Relaxed structures: Fm-3m Cu(111) on Fm-3m TaN(100)

5 cells of Cu(111) on 3 of TaN(100), with [1-21] along [001]; the film is strained by +4.3% and +0.4% in the plane and −1.4% along its normal. The learned potential PET-MAD placed the film on the substrate, for up to three pairs of terminations. DFT then relaxed up to 6 Å on each side of the interface, with the rest of the substrate held and the rest of the film rigid, and the same atoms of each slab alone.

The interface (Cu30N18Ta18), relaxed in r2SCAN+rVV10:
66
Lattice="3.1032 3.1032 0 -6.2063 3.1032 0 0 0 38.4" pbc="T T F"
N -3.381 3.003 7.284
N -0.277 3.003 7.284
N 2.826 3.003 7.284
Ta -1.831 1.448 7.645
Ta 1.272 1.448 7.645
Ta -1.831 4.551 7.645
Ta -3.341 3.025 9.57
Ta -0.238 3.025 9.57
Ta 2.865 3.025 9.57
N -1.789 1.476 9.821
N 1.314 1.476 9.821
N -1.789 4.58 9.821
N -3.404 3.01 11.825
N -0.301 3.01 11.825
N 2.802 3.01 11.825
Ta -1.844 1.462 12.036
Ta 1.259 1.462 12.036
Ta -1.844 4.565 12.036
N 1.147 1.321 14.126
Ta 2.772 2.921 14.121
Ta -0.137 3.127 14.066
Ta -3.224 3.168 14.055
N -1.665 1.597 14.151
N -1.636 4.741 14.153
Ta 1.408 1.581 16.235
Ta -1.792 1.369 16.267
N -3.34 2.991 16.346
Ta -1.874 4.58 16.268
N -0.288 3.011 16.356
N 2.968 3.12 16.43
N 1.379 1.534 18.331
N -1.798 1.477 18.353
N -1.785 4.575 18.356
Ta -3.342 3.027 18.745
Ta -0.242 3.015 18.745
Ta 2.939 3.099 18.784
Cu -0.37 1.613 21.042
Cu -4.726 2.863 21.042
Cu 2.087 2.215 21.057
Cu -2.201 3.49 21.051
Cu 0.255 4.137 21.05
Cu 0.078 0.207 23.078
Cu -1.772 2.074 23.091
Cu 0.693 2.7 23.079
Cu -3.637 3.926 23.08
Cu -1.159 4.563 23.091
Cu 1.142 1.279 25.083
Cu -3.197 2.522 25.094
Cu -0.719 3.145 25.095
Cu 1.763 3.761 25.092
Cu -2.583 5.005 25.092
Cu -0.275 1.719 27.101
Cu 2.208 2.34 27.101
Cu -4.619 2.96 27.101
Cu -2.137 3.581 27.101
Cu 0.346 4.201 27.101
Cu 0.159 0.292 29.103
Cu -1.703 2.154 29.103
Cu 0.78 2.775 29.103
Cu -3.565 4.016 29.103
Cu -1.082 4.637 29.103
Cu -1.264 0.732 31.091
Cu 1.218 1.352 31.091
Cu -3.126 2.594 31.091
Cu -0.644 3.214 31.091
Cu -2.506 5.076 31.091

The strained slab of Fm-3m Cu(111) alone (Cu30), relaxed in r2SCAN+rVV10:
30
Lattice="3.1032 3.1032 0 -6.2063 3.1032 0 0 0 23.04" pbc="T T F"
Cu -0.366 1.658 6.529
Cu 2.116 2.278 6.529
Cu -4.712 2.899 6.529
Cu -2.227 3.52 6.527
Cu 0.253 4.141 6.528
Cu 0.081 0.247 8.519
Cu -1.781 2.108 8.52
Cu 0.702 2.73 8.519
Cu -3.641 3.969 8.518
Cu -1.16 4.59 8.52
Cu -1.331 0.698 10.521
Cu 1.152 1.318 10.521
Cu -3.193 2.56 10.521
Cu -0.71 3.179 10.522
Cu -2.573 5.042 10.521
Cu -0.262 1.77 12.522
Cu 2.221 2.39 12.522
Cu -4.606 3.011 12.522
Cu -2.123 3.632 12.522
Cu 0.359 4.252 12.522
Cu 0.172 0.343 14.525
Cu -1.69 2.205 14.525
Cu 0.793 2.826 14.525
Cu -3.551 4.067 14.525
Cu -1.069 4.688 14.525
Cu -1.251 0.783 16.512
Cu 1.232 1.403 16.512
Cu -3.113 2.645 16.512
Cu -0.63 3.265 16.512
Cu -2.492 5.127 16.512
